Relaxed structures from a DFT study of the aqueous cleavage of the Ge-H bond of GeH(SiH3)2-H (a cluster model of SiGe) by HF2⁻; 3 further explicit waters

They can include metastable forms and fragments. Learned potentials proposed many of the starting structures.

The reactants' complex (2 F, 1 Ge, 15 H, 3 O and 2 Si atoms, charge -1, singlet), relaxed in B3LYP-D4 in a continuum of water:
23
pbc="F F F"
Si -2.833 0.533 -0.6
Ge -1.36 -0.082 1.178
Si -0.317 1.846 2.131
H -2.17 -0.809 2.276
F 2.43 -2.531 0.359
F 0.85 -3.284 -1.11
O 1.128 1.064 -1.591
O 2.788 0.081 0.357
O -0.109 -1.227 -2.639
H -2.119 1.362 -1.604
H -3.962 1.333 -0.054
H -3.394 -0.664 -1.28
H -0.285 -1.062 0.673
H -1.32 2.666 2.86
H 0.283 2.685 1.06
H 0.76 1.46 3.081
H 1.619 -2.919 -0.39
H 0.493 1.679 -1.196
H 1.692 0.756 -0.839
H 2.661 0.393 1.266
H 2.645 -0.9 0.397
H 0.298 -0.419 -2.256
H 0.223 -1.962 -2.08

The products' complex (2 F, 1 Ge, 15 H, 3 O and 2 Si atoms, charge -1, singlet), relaxed in B3LYP-D4 in a continuum of water:
23
pbc="F F F"
Si -0.398 1.447 1.234
Ge 1.013 1.349 -0.69
Si 0.163 0.604 -2.791
H -2.451 2.381 -1.413
F 1.105 3.218 -1.06
F 0.945 -0.852 -0.276
O 2.012 -1.687 1.962
O -1.288 -2.21 -0.11
O -0.397 -3.101 2.42
H -1.63 0.652 0.996
H -0.795 2.845 1.549
H 0.305 0.882 2.416
H 2.525 1.197 -0.443
H 1.115 -0.349 -3.42
H -0.054 1.736 -3.731
H -1.134 -0.09 -2.589
H 2.057 -0.915 2.546
H -1.941 2.947 -1.425
H 0.473 -2.647 2.378
H -1.997 -1.557 -0.007
H -0.462 -1.667 -0.22
H 1.649 -1.333 1.105
H -0.816 -2.847 1.568
